Relaxed structures from a DFT study of a Ga dangling bond (backed by three N) near the interface of Si3N4 on GaN(1-100)

They can include metastable forms and reference structures, such as a clean host or a free molecule. Learned potentials proposed many of the starting structures, and made any amorphous part.

A reaction's end (Ga80H17N150Si50, net moment 1 μB), relaxed in r2SCAN:
297
Lattice="12.7344 0 0 0 10.3688 0 -0.7444 -0.0573 24.4299" pbc="T T T"
H 7.714 9.914 -0.002
Ga 4.683 2.424 0.453
Ga 10.942 2.443 0.529
Ga 7.786 2.591 0.453
N 4.555 4.468 0.532
N 1.422 9.607 0.619
Ga 1.464 2.529 0.665
N 1.29 4.574 0.702
N 7.69 4.606 0.703
N 10.842 9.691 0.694
N 10.826 4.459 0.755
Ga 1.275 7.687 0.916
Ga 4.553 7.75 0.935
Ga 10.834 7.726 0.935
N 4.736 9.691 0.859
Ga 7.713 7.714 0.967
N 7.77 9.653 0.983
N 9.339 1.95 1.544
Ga 12.539 10.335 1.523
N 3.095 1.929 1.602
N 12.541 1.92 1.559
N 6.254 1.99 1.58
Ga 2.95 5.133 1.581
Ga 3.03 10.339 1.641
Ga 9.356 0.012 1.741
Ga 6.102 5.126 1.69
Ga 9.276 5.136 1.746
Ga 12.441 5.142 1.701
Ga 6.221 0.054 1.799
N 2.912 7.085 1.756
N 6.103 7.062 1.841
N 9.281 7.075 1.881
N 12.413 7.101 1.853
Ga 12.522 2.539 3.439
Ga 3.024 2.558 3.448
Ga 9.341 2.555 3.447
N 2.97 4.512 3.444
N 12.527 9.717 3.424
Ga 6.184 2.57 3.457
N 6.129 4.508 3.514
N 12.491 4.49 3.518
N 2.978 9.697 3.475
N 9.306 4.494 3.553
Ga 2.938 7.734 3.572
Ga 6.13 7.749 3.623
Ga 12.478 7.759 3.624
N 6.171 9.711 3.59
N 9.358 9.712 3.556
Ga 9.312 7.75 3.651
N 1.401 1.93 4.37
N 4.594 1.929 4.41
N 7.763 1.93 4.414
N 10.937 1.924 4.395
Ga 1.371 5.138 4.407
Ga 4.536 5.153 4.433
Ga 1.377 10.346 4.383
Ga 4.555 10.347 4.442
Ga 10.964 10.345 4.428
Ga 10.91 5.14 4.466
Ga 7.717 5.152 4.467
N 1.353 7.096 4.483
N 4.524 7.105 4.495
N 7.713 7.102 4.532
N 10.902 7.095 4.536
Ga 7.767 10.352 4.476
Ga 1.389 2.556 6.237
N 1.376 9.698 6.229
Ga 10.937 2.55 6.261
Ga 4.577 2.568 6.261
Ga 7.754 2.563 6.273
N 1.382 4.508 6.256
N 4.555 4.519 6.273
N 7.726 4.51 6.295
N 10.913 4.499 6.299
Ga 1.365 7.739 6.304
Ga 7.724 7.746 6.346
Ga 10.908 7.735 6.348
Ga 4.543 7.75 6.319
N 4.551 9.705 6.267
N 7.761 9.7 6.29
N 10.955 9.693 6.267
Ga 6.154 -0.017 7.165
N -0.194 1.912 7.188
N 2.978 1.931 7.181
N 6.16 1.937 7.209
N 9.35 1.917 7.199
Ga -0.213 5.13 7.197
Ga 9.315 5.137 7.23
Ga 2.967 5.151 7.204
Ga 6.14 5.157 7.224
N 2.953 7.103 7.219
N 6.128 7.11 7.245
N 12.512 7.085 7.219
Ga -0.192 10.327 7.194
Ga 2.955 10.345 7.171
Ga 9.362 10.333 7.184
N 9.309 7.09 7.25
Ga 2.987 2.578 9.03
N -0.208 4.477 9.032
N 2.988 4.526 9.05
Ga -0.24 7.717 9.043
Ga 2.956 7.752 9.04
N -0.178 9.673 9.031
N 2.971 9.707 8.999
N 6.161 9.72 8.975
N 9.359 9.674 8.998
Ga -0.188 2.527 9.051
Ga 9.352 2.544 9.055
Ga 6.168 2.588 9.066
N 6.149 4.531 9.062
N 9.297 4.492 9.068
Ga 9.289 7.721 9.082
Ga 6.135 7.765 9.075
Ga 4.574 0.029 9.864
Ga 7.764 -0.023 9.876
N 10.894 7.038 9.94
N 1.356 7.08 9.934
Ga 10.95 10.278 9.939
N 1.425 1.902 9.986
N 7.765 1.939 9.998
N 10.955 1.863 9.974
N 4.559 1.988 10.006
Ga 1.381 5.122 9.96
Ga 7.713 5.15 10.045
Ga 10.915 5.084 9.953
Ga 4.579 5.172 10.013
N 4.535 7.123 9.979
N 7.696 7.1 10.039
Ga 1.409 10.317 9.985
N 7.765 9.679 11.643
N 4.631 9.775 11.634
Ga 1.301 7.729 11.731
N 10.963 9.571 11.738
Ga 10.985 2.437 11.832
Ga 1.464 2.512 11.831
N 10.903 4.382 11.755
N 1.412 4.458 11.782
Ga 10.834 7.631 11.763
Ga 4.487 7.82 11.778
N 1.472 9.68 11.828
Ga 7.803 2.593 11.859
Ga 4.57 2.674 11.868
N 7.661 4.545 11.908
N 4.61 4.62 11.882
Ga 7.651 7.756 11.895
Ga 6.232 0.049 12.541
N 6.177 1.97 12.647
N -0.296 6.936 12.616
Ga 9.361 10.139 12.633
Ga 3.151 -0.03 12.743
Ga -0.231 4.942 12.707
N 2.848 7.103 12.707
N 9.382 1.728 12.789
N -0.084 1.832 12.756
Ga 9.337 4.948 12.79
Ga 2.942 5.169 12.762
N 9.27 6.934 12.768
Ga -0.175 10.191 12.836
N 5.998 7.372 12.934
N 3.042 1.929 12.974
Ga 6.122 5.301 13.043
H 6.167 2.146 13.654
N 3.83 9.183 14.137
Si 2.651 8.008 14.216
N 8.945 9.198 14.218
Si -0.311 7.427 14.27
N 9.307 3.872 14.376
N -0.317 4.028 14.355
N 3.163 4.351 14.414
Si 9.271 7.542 14.441
Si 5.442 8.564 14.354
N 6.357 9.982 14.372
Si 9.583 2.177 14.508
Si -0.097 2.365 14.458
Si 2.915 2.662 14.644
N 1.018 8.496 14.599
N 6.019 5.002 14.994
N 10.879 7.54 14.951
N 11.175 1.722 15.098
Si 7.859 10.045 15.191
N 1.407 2.148 15.397
N 0.286 6.296 15.392
Si 4.473 4.427 15.521
N 8.422 6.326 15.493
H 11.177 0.821 15.564
N 8.576 1.231 15.631
N 2.846 7.179 15.682
N 5.554 7.577 15.746
N 4.275 2.656 15.802
Si -0.358 4.833 15.841
Si 9.178 4.684 15.855
H 10.945 7.348 15.944
Si 6.756 6.32 16.033
Si 1.245 7.464 16.088
H 7.321 3.527 16.454
N 10.778 4.862 16.509
N 7.66 9.051 16.555
Si 4.171 7.125 16.68
H 6.68 8.833 16.706
N 2.222 0.11 16.893
N 8.246 3.568 16.884
N 4.246 5.382 16.979
Si 1.617 1.76 17.138
H 1.59 4.878 17.108
N 0.645 4.525 17.23
Si 8.642 1.891 17.299
Si 4.422 2.244 17.467
N 0.778 8.026 17.568
H 9.892 9.765 17.564
N 6.602 6.265 17.893
Si 8.52 9.47 17.948
Si 1.03 9.727 17.852
N 12.036 9.959 17.938
N 4.78 0.601 18.024
N 2.847 2.523 18.138
Si 10.856 5.354 18.119
N 3.832 8.102 18.074
Si 3.424 9.846 18.098
N 5.616 3.298 18.231
Si 5.359 5.1 18.243
N 7.735 0.673 18.311
N 0.231 2.015 18.264
N 10.097 2.126 18.274
N 10.891 7.049 18.299
Si 12.068 8.223 18.471
Si 11.496 1.059 18.705
Si 0.369 3.717 18.719
H 2.315 6.21 18.861
Si 6.203 0.279 19.03
N 9.327 5.141 18.972
N 8.451 8.083 18.966
N 11.574 4.236 19.237
N 2.08 9.852 19.236
Si 6.848 7.512 19.277
Si 9.961 3.53 19.409
Si 9.528 6.848 19.391
Si 3.409 7.006 19.41
N 6.031 9.009 19.413
N 4.749 5.856 19.702
Si 5.796 2.78 19.901
Si 2.758 2.892 19.86
N 1.568 4.177 19.914
H 7.51 4.36 19.888
N -0.154 8.368 20.078
H 5.321 8.936 20.137
N 11.038 0.458 20.359
N 6.011 1.182 20.507
N 4.313 3.273 20.501
Si 1.478 8.934 20.519
N 6.962 3.845 20.581
N 2.819 7.841 20.814
N 9.453 2.839 20.932
N 2.113 1.819 21.004
H 12.07 3.363 20.959
N 9.971 6.891 21.009
N 6.875 7.219 21.003
Si 4.771 4.806 21.112
H 10.685 6.185 21.213
Si 11.866 9.508 21.168
H 7.029 6.263 21.288
H 2.773 1.151 21.38
N -0.636 2.534 21.542
Si 1.741 4.986 21.465
Si 10.618 1.712 21.554
N 0.688 9.786 21.807
Si 8.024 3.24 21.876
N 3.342 5.216 21.88
Si 0.953 2.324 22.153
Si 5.884 1.015 22.296
N 1.151 6.397 22.356
Si 9.778 7.829 22.39
Si 6.93 8.266 22.442
H 11.555 3.899 22.479
Si 2.615 7.455 22.505
N 10.976 9.059 22.536
N 8.508 9.034 22.642
N 1.206 3.923 22.662
N 5.574 4.849 22.686
N 5.734 9.588 22.666
N 7.117 2.106 22.904
N 8.442 4.609 22.857
N 11.444 4.846 22.863
N 2.682 9.186 23.11
N 10.139 1.324 23.194
N 4.426 1.259 23.304
Si 0.322 5.201 23.43
Si 4.066 5.292 23.434
Si 9.829 10.023 23.387
Si 1.207 10.081 23.385
Si 6.986 5.335 23.527
Si 4.18 9.925 23.533
N 1.013 1.39 23.564
Si 9.946 5.159 23.583
N 9.888 6.822 23.737
N 3.738 6.926 23.683
N 6.888 7.032 23.651
H 0.011 6.802 24.097

A reaction's end (Ga80H19N150Si50, net moment 1 μB), relaxed in HSE06:
299
Lattice="12.7344 0 0 0 10.3688 0 -0.7444 -0.0573 24.4299" pbc="T T T"
Ga 7.792 2.597 0.448
Ga 4.691 2.424 0.451
Ga 10.946 2.442 0.529
N 4.566 4.472 0.525
N 1.434 9.613 0.618
Ga 1.472 2.533 0.661
N 10.834 4.46 0.748
N 1.3 4.58 0.697
N 7.698 4.612 0.695
N 10.851 9.694 0.692
Ga 1.286 7.69 0.909
Ga 10.842 7.729 0.929
Ga 4.562 7.754 0.929
N 4.743 9.694 0.853
Ga 7.722 7.715 0.96
N 7.777 9.653 0.976
N 9.343 1.952 1.541
Ga 12.547 10.338 1.519
N 3.102 1.934 1.597
N 12.549 1.923 1.554
N 6.261 1.992 1.575
Ga 2.961 5.138 1.574
Ga 3.039 10.343 1.636
Ga 9.361 0.014 1.735
Ga 6.111 5.13 1.682
Ga 9.285 5.14 1.736
Ga 12.449 5.147 1.691
N 2.921 7.088 1.748
Ga 6.23 0.056 1.79
N 6.111 7.066 1.834
N 12.422 7.105 1.844
N 9.289 7.078 1.875
Ga 12.529 2.542 3.433
Ga 3.031 2.561 3.443
Ga 9.347 2.557 3.442
N 2.978 4.515 3.436
N 12.535 9.72 3.419
Ga 6.191 2.572 3.451
N 6.137 4.511 3.505
N 9.313 4.497 3.543
N 12.499 4.494 3.509
N 2.986 9.701 3.47
Ga 2.946 7.736 3.565
Ga 6.139 7.752 3.616
Ga 9.32 7.752 3.644
Ga 12.486 7.761 3.616
N 6.178 9.715 3.582
N 9.365 9.715 3.55
N 1.408 1.933 4.364
N 4.601 1.932 4.404
N 7.77 1.933 4.408
N 10.944 1.927 4.388
Ga 1.379 5.14 4.399
Ga 4.544 5.155 4.424
Ga 1.384 10.348 4.377
Ga 4.563 10.35 4.435
Ga 10.971 10.347 4.421
Ga 10.918 5.141 4.457
Ga 7.725 5.153 4.458
N 1.361 7.099 4.475
N 4.532 7.108 4.486
N 7.721 7.104 4.524
N 10.91 7.097 4.528
Ga 7.773 10.353 4.469
Ga 1.395 2.557 6.23
N 1.389 4.509 6.248
N 1.384 9.7 6.223
Ga 4.583 2.569 6.254
Ga 7.761 2.564 6.266
Ga 10.944 2.55 6.255
N 4.562 4.52 6.263
N 7.732 4.512 6.287
N 10.92 4.5 6.29
Ga 1.372 7.739 6.296
Ga 7.731 7.747 6.338
Ga 10.916 7.736 6.339
Ga 4.55 7.751 6.309
N 4.558 9.707 6.26
N 7.767 9.702 6.283
N 10.962 9.695 6.26
Ga 6.161 -0.017 7.159
N -0.188 1.914 7.182
N 2.984 1.932 7.175
N 6.166 1.938 7.202
N 9.356 1.919 7.191
Ga -0.206 5.13 7.189
Ga 9.322 5.137 7.221
Ga 2.974 5.151 7.195
Ga 6.146 5.156 7.215
N -0.215 7.087 7.211
N 2.961 7.105 7.209
N 6.133 7.111 7.234
N 9.316 7.091 7.24
Ga -0.185 10.328 7.187
Ga 2.963 10.345 7.165
Ga 9.368 10.333 7.176
Ga -0.181 2.526 9.045
Ga 9.358 2.543 9.048
Ga 2.993 2.578 9.024
N -0.202 4.478 9.024
N 2.995 4.526 9.039
Ga -0.233 7.716 9.035
Ga 2.964 7.752 9.031
N -0.171 9.673 9.024
N 2.978 9.708 8.992
N 6.167 9.72 8.968
N 9.365 9.674 8.989
Ga 6.173 2.587 9.059
N 6.152 4.53 9.052
N 9.302 4.492 9.059
Ga 9.296 7.719 9.072
Ga 6.137 7.764 9.063
Ga 4.581 0.028 9.858
Ga 1.389 5.123 9.949
Ga 10.92 5.084 9.943
N 10.901 7.039 9.931
N 1.366 7.082 9.924
Ga 7.771 10.344 9.868
Ga 10.957 10.277 9.93
N 1.431 1.902 9.98
N 7.771 1.938 9.989
N 10.961 1.863 9.968
N 4.564 1.988 10.001
Ga 7.716 5.147 10.034
Ga 4.583 5.171 10.006
N 4.54 7.124 9.974
N 7.697 7.099 10.019
Ga 1.416 10.317 9.977
N 7.774 9.677 11.635
N 4.639 9.774 11.628
N 10.906 4.381 11.744
Ga 1.314 7.73 11.722
N 10.97 9.569 11.728
Ga 10.989 2.435 11.828
Ga 1.472 2.511 11.826
N 1.422 4.455 11.768
Ga 10.842 7.627 11.757
Ga 4.489 7.82 11.774
N 1.481 9.682 11.821
Ga 7.805 2.587 11.85
Ga 4.575 2.67 11.865
N 7.659 4.537 11.896
N 4.614 4.617 11.875
Ga 7.646 7.755 11.869
Ga 6.242 0.042 12.535
N 6.181 1.961 12.64
N -0.274 6.928 12.59
Ga 9.369 10.132 12.627
Ga 3.159 -0.03 12.736
Ga -0.223 4.939 12.684
N 9.25 6.927 12.723
N 2.856 7.101 12.702
N 9.385 1.727 12.783
N -0.077 1.843 12.754
Ga 9.336 4.945 12.77
Ga 2.947 5.165 12.754
Ga -0.167 10.193 12.829
N 6.002 7.368 12.925
N 3.046 1.929 12.974
Ga 6.122 5.297 13.035
H 6.174 2.138 13.645
N 3.844 9.177 14.121
Si 2.657 8.007 14.209
N 8.984 9.172 14.216
N -0.288 4.059 14.345
Si -0.294 7.383 14.251
Si 5.455 8.554 14.34
Si -0.09 2.396 14.449
N 9.299 3.882 14.361
N 3.168 4.351 14.408
Si 9.254 7.499 14.399
N 6.39 9.958 14.359
Si 9.587 2.195 14.497
Si 2.914 2.667 14.645
N 1.014 8.486 14.582
N 10.863 7.352 14.86
N 6.01 5.002 14.986
N 11.177 1.798 15.093
Si 7.891 10.028 15.184
N 1.406 2.154 15.397
N 0.304 6.305 15.42
H 10.969 9.564 15.432
H 11.179 0.884 15.524
Si 4.469 4.432 15.521
N 8.405 6.313 15.475
N 8.603 1.218 15.621
N 2.852 7.207 15.687
N 5.562 7.581 15.742
N 4.267 2.665 15.807
Si 9.179 4.682 15.845
Si -0.357 4.84 15.843
H 10.925 7.199 15.859
Si 6.746 6.31 16.024
Si 1.249 7.495 16.09
H 11.364 9.694 16.051
H 7.328 3.522 16.468
N 10.777 4.863 16.509
N 7.693 9.043 16.549
Si 4.179 7.136 16.681
H 6.718 8.797 16.678
N 2.212 0.119 16.919
N 8.262 3.554 16.874
N 4.248 5.392 16.975
Si 1.612 1.769 17.142
H 1.57 4.892 17.124
N 0.634 4.518 17.235
Si 8.659 1.879 17.289
Si 4.413 2.255 17.471
N 0.78 8.047 17.575
H 9.902 9.784 17.63
N 6.6 6.266 17.883
Si 1.037 9.739 17.898
N 4.775 0.616 18.029
Si 8.52 9.47 17.958
N 12.054 9.961 18.017
N 2.84 2.536 18.14
Si 10.861 5.348 18.121
N 3.838 8.112 18.076
Si 3.428 9.855 18.107
N 5.613 3.307 18.23
Si 5.36 5.105 18.239
N 7.732 0.675 18.296
N 0.234 2.013 18.278
N 10.099 2.117 18.287
N 10.905 7.043 18.316
Si 12.082 8.216 18.5
Si 11.5 1.065 18.74
Si 0.367 3.714 18.725
H 2.333 6.206 18.859
Si 6.204 0.288 19.021
N 9.331 5.137 18.971
N 8.449 8.074 18.963
N 11.57 4.228 19.24
Si 6.844 7.513 19.269
N 2.101 9.854 19.261
Si 9.959 3.526 19.411
Si 9.53 6.843 19.393
Si 3.421 7.012 19.409
N 6.034 9.017 19.397
N 4.767 5.868 19.702
Si 5.793 2.784 19.898
Si 2.753 2.902 19.86
N 1.566 4.187 19.916
H 7.507 4.362 19.889
N -0.138 8.36 20.104
H 5.351 8.948 20.145
N 11.046 0.467 20.384
N 6.014 1.188 20.503
N 4.311 3.283 20.494
Si 1.49 8.93 20.537
N 6.956 3.851 20.581
N 2.827 7.833 20.817
N 9.449 2.838 20.934
N 2.111 1.829 21.002
H 12.066 3.365 20.961
N 9.97 6.892 21.011
N 6.873 7.238 20.999
Si 4.782 4.811 21.107
H 10.68 6.187 21.22
Si 11.876 9.512 21.18
H 6.965 6.278 21.291
H 2.769 1.162 21.377
Si 1.751 4.989 21.468
Si 10.617 1.719 21.567
N -0.641 2.546 21.557
N 0.697 9.788 21.817
Si 8.02 3.242 21.874
N 3.354 5.226 21.876
Si 0.953 2.329 22.152
Si 5.887 1.02 22.294
N 1.167 6.394 22.367
Si 9.777 7.831 22.39
Si 6.938 8.274 22.44
H 11.57 3.918 22.474
Si 2.629 7.446 22.504
N 10.976 9.059 22.537
N 8.514 9.038 22.647
N 1.214 3.926 22.662
N 5.583 4.857 22.678
N 5.745 9.598 22.667
N 7.117 2.113 22.903
N 8.45 4.608 22.855
N 11.456 4.86 22.864
N 2.692 9.183 23.106
N 10.135 1.325 23.201
N 4.432 1.26 23.301
Si 0.333 5.203 23.431
Si 4.079 5.297 23.43
Si 9.834 10.024 23.388
Si 1.223 10.085 23.389
Si 6.997 5.339 23.52
Si 4.189 9.926 23.529
N 1.025 1.395 23.563
Si 9.953 5.162 23.579
N 6.896 7.036 23.642
N 9.885 6.823 23.734
N 3.753 6.928 23.681
H 0.006 6.816 24.085
H 6.975 9.852 24.422

A reaction's end (Ga80H19N150Si50, net moment 1 μB), relaxed in HSE06 under constraints:
299
Lattice="12.7344 0 0 0 10.3688 0 -0.7444 -0.0573 24.4299" pbc="T T T"
Ga 4.688 2.421 0.454
Ga 10.943 2.439 0.53
Ga 7.789 2.594 0.453
N 4.563 4.469 0.529
N 1.431 9.609 0.62
Ga 1.47 2.528 0.662
N 1.297 4.577 0.7
N 7.695 4.609 0.701
N 10.848 9.691 0.694
N 10.831 4.458 0.753
Ga 1.282 7.687 0.912
Ga 10.839 7.726 0.931
Ga 4.557 7.75 0.932
N 4.738 9.691 0.857
Ga 7.717 7.712 0.964
N 7.772 9.651 0.981
N 9.341 1.95 1.544
Ga 12.544 10.335 1.521
N 3.098 1.931 1.601
N 12.546 1.921 1.557
N 6.257 1.99 1.58
Ga 2.957 5.135 1.578
Ga 3.034 10.34 1.639
Ga 9.358 0.011 1.736
Ga 6.107 5.128 1.686
Ga 9.282 5.138 1.74
Ga 12.446 5.145 1.694
Ga 6.224 0.053 1.794
N 2.917 7.086 1.754
N 6.106 7.064 1.839
N 12.419 7.103 1.849
N 9.286 7.076 1.879
Ga 12.525 2.541 3.436
Ga 3.026 2.56 3.447
Ga 9.342 2.556 3.445
N 2.974 4.514 3.442
N 12.53 9.72 3.423
Ga 6.185 2.571 3.456
N 6.131 4.511 3.51
N 9.309 4.496 3.548
N 12.495 4.493 3.514
N 2.981 9.7 3.474
Ga 2.941 7.735 3.57
Ga 6.133 7.751 3.621
Ga 9.315 7.752 3.648
Ga 12.482 7.76 3.62
N 6.17 9.715 3.588
N 9.359 9.715 3.554
N 1.403 1.933 4.369
N 4.595 1.932 4.411
N 7.765 1.934 4.412
N 10.94 1.927 4.392
Ga 1.375 5.14 4.404
Ga 4.539 5.155 4.431
Ga 1.38 10.348 4.382
Ga 4.556 10.349 4.442
Ga 10.966 10.347 4.424
Ga 10.914 5.142 4.462
Ga 7.72 5.154 4.463
N 1.356 7.099 4.482
N 4.527 7.109 4.495
N 7.716 7.105 4.529
N 10.906 7.098 4.533
Ga 7.767 10.354 4.472
Ga 1.39 2.559 6.235
N 1.379 9.702 6.228
Ga 4.576 2.57 6.261
Ga 7.754 2.566 6.27
Ga 10.939 2.553 6.258
N 1.384 4.512 6.254
N 4.556 4.522 6.271
N 7.727 4.514 6.292
N 10.916 4.503 6.296
Ga 1.367 7.741 6.303
Ga 7.725 7.749 6.343
Ga 10.911 7.739 6.344
Ga 4.544 7.753 6.318
N 4.548 9.709 6.27
N 7.756 9.704 6.286
N 10.956 9.698 6.263
Ga 6.152 -0.014 7.165
N -0.193 1.918 7.187
N 2.977 1.934 7.184
N 6.16 1.941 7.209
N 9.35 1.923 7.194
Ga -0.211 5.134 7.195
Ga 9.316 5.14 7.225
Ga 2.968 5.154 7.204
Ga 6.141 5.159 7.222
N -0.22 7.091 7.219
N 2.954 7.108 7.222
N 6.129 7.114 7.244
N 9.311 7.094 7.246
Ga -0.19 10.332 7.188
Ga 2.954 10.347 7.177
Ga 9.358 10.337 7.174
Ga -0.188 2.533 9.049
Ga 2.985 2.582 9.033
Ga 9.35 2.55 9.05
N -0.206 4.485 9.032
Ga -0.238 7.723 9.043
Ga 2.956 7.754 9.045
N -0.178 9.68 9.024
N 2.964 9.711 9.009
N 6.155 9.724 8.976
N 9.349 9.679 8.984
Ga 6.166 2.591 9.065
N 2.987 4.531 9.05
N 6.147 4.535 9.06
N 9.297 4.499 9.064
Ga 9.289 7.724 9.077
Ga 6.134 7.768 9.074
Ga 4.571 0.031 9.87
Ga 7.76 -0.019 9.872
Ga 10.915 5.093 9.948
N 10.896 7.046 9.939
N 1.357 7.092 9.945
Ga 10.94 10.287 9.91
N 1.422 1.907 9.991
N 7.765 1.944 9.995
N 10.952 1.874 9.969
N 4.557 1.991 10.008
Ga 1.382 5.131 9.96
Ga 4.579 5.174 10.014
Ga 7.712 5.153 10.042
N 4.537 7.127 9.983
N 7.696 7.105 10.034
Ga 1.401 10.321 9.991
N 7.763 9.684 11.638
N 4.619 9.779 11.642
N 10.953 9.584 11.691
Ga 1.464 2.523 11.836
Ga 10.978 2.456 11.827
N 10.905 4.398 11.752
N 1.411 4.467 11.782
Ga 10.838 7.641 11.762
Ga 1.303 7.734 11.75
Ga 4.489 7.822 11.785
Ga 7.801 2.592 11.858
Ga 4.569 2.67 11.873
N 7.659 4.545 11.904
N 4.612 4.617 11.881
Ga 7.652 7.761 11.89
N 1.438 9.692 11.854
Ga 6.231 0.044 12.545
N 6.177 1.965 12.647
N -0.292 6.957 12.627
Ga 9.364 10.143 12.621
Ga -0.231 4.959 12.703
N 2.859 7.1 12.705
Ga -0.222 10.247 12.75
N 9.385 1.735 12.788
N -0.091 1.855 12.752
Ga 9.334 4.957 12.783
Ga 2.947 5.165 12.763
N 9.266 6.938 12.753
Ga 3.143 10.334 12.765
N 6.005 7.369 12.934
N 3.037 1.929 12.982
Ga 6.122 5.299 13.042
H 6.17 2.142 13.651
N 3.85 9.164 14.136
Si 2.676 7.982 14.228
N 8.971 9.187 14.203
H 11.966 9.887 14.15
Si -0.287 7.406 14.294
N 9.3 3.886 14.367
N -0.297 4.055 14.351
N 3.173 4.349 14.414
Si 9.271 7.527 14.431
Si 5.462 8.552 14.353
N 6.383 9.964 14.37
Si 9.586 2.198 14.507
Si -0.101 2.394 14.457
N 1.059 8.448 14.61
Si 2.912 2.667 14.652
N 10.878 7.451 14.936
N 6.017 5 14.991
N 11.171 1.803 15.12
Si 7.89 10.037 15.185
N 1.402 2.151 15.398
N 0.295 6.292 15.435
H 11.173 0.866 15.523
Si 4.476 4.427 15.528
N 8.418 6.317 15.486
N 8.594 1.227 15.623
N 2.88 7.161 15.695
N 4.268 2.66 15.812
N 5.579 7.579 15.755
H 11.085 9.61 15.784
Si 9.18 4.682 15.853
Si -0.359 4.828 15.854
H 10.934 7.209 15.916
Si 6.758 6.306 16.033
Si 1.277 7.459 16.099
H 7.329 3.519 16.465
N 10.776 4.858 16.515
N 7.707 9.043 16.547
Si 4.199 7.122 16.695
H 6.735 8.784 16.675
N 2.22 0.115 16.913
N 8.259 3.555 16.879
N 4.266 5.379 16.987
Si 1.613 1.761 17.144
H 1.573 4.873 17.128
N 0.637 4.501 17.241
Si 8.657 1.879 17.292
Si 4.415 2.248 17.477
N 0.793 8.03 17.576
H 9.909 9.785 17.619
N 6.609 6.261 17.893
Si 1.037 9.727 17.877
N 4.776 0.61 18.035
Si 8.529 9.469 17.958
N 12.049 9.949 17.98
N 2.841 2.528 18.144
Si 10.863 5.339 18.128
N 3.844 8.105 18.082
Si 3.428 9.849 18.108
N 5.619 3.295 18.238
N 7.733 0.671 18.299
N 0.235 2 18.278
N 10.098 2.112 18.285
Si 5.372 5.095 18.251
N 10.908 7.033 18.316
Si 12.084 8.211 18.483
Si 11.498 1.052 18.723
Si 0.367 3.699 18.73
H 2.341 6.192 18.861
Si 6.206 0.282 19.024
N 9.334 5.131 18.977
N 8.457 8.074 18.965
N 11.572 4.217 19.244
Si 6.853 7.511 19.274
N 2.095 9.848 19.252
Si 9.959 3.517 19.413
Si 9.535 6.839 19.394
Si 3.424 7.003 19.413
N 6.04 9.011 19.4
N 4.772 5.86 19.71
Si 5.793 2.775 19.906
Si 2.754 2.893 19.864
N 1.565 4.176 19.92
H 7.507 4.355 19.896
N -0.143 8.363 20.091
H 5.349 8.94 20.141
N 11.047 0.461 20.374
N 6.017 1.18 20.509
N 4.312 3.275 20.5
Si 1.486 8.925 20.529
N 6.955 3.845 20.588
N 2.822 7.828 20.816
N 9.447 2.83 20.936
N 2.11 1.82 21.005
H 12.066 3.356 20.96
N 9.972 6.887 21.013
N 6.879 7.234 21.003
Si 4.781 4.803 21.113
H 10.68 6.181 21.223
Si 11.874 9.507 21.174
H 6.968 6.273 21.294
H 2.764 1.149 21.378
Si 1.75 4.981 21.471
Si 10.617 1.71 21.563
N -0.642 2.539 21.559
N 0.695 9.779 21.815
Si 8.021 3.235 21.88
N 3.352 5.22 21.879
Si 0.952 2.322 22.154
Si 5.887 1.014 22.299
N 1.164 6.387 22.367
Si 9.777 7.827 22.391
Si 6.937 8.269 22.444
H 11.567 3.91 22.476
Si 2.624 7.443 22.504
N 10.974 9.057 22.534
N 1.212 3.918 22.665
N 5.58 4.852 22.685
N 8.513 9.033 22.651
N 5.743 9.592 22.673
N 7.115 2.107 22.909
N 8.448 4.602 22.86
N 11.453 4.852 22.868
N 2.689 9.179 23.108
N 10.134 1.32 23.2
N 4.431 1.255 23.306
Si 0.331 5.196 23.433
Si 4.075 5.293 23.434
Si 9.833 10.019 23.388
Si 1.219 10.078 23.388
Si 6.995 5.334 23.524
Si 4.186 9.922 23.533
N 1.022 1.388 23.564
Si 9.951 5.158 23.583
N 6.893 7.031 23.647
N 9.886 6.82 23.736
N 3.747 6.924 23.684
H 0.007 6.814 24.087
H 6.969 9.849 24.427
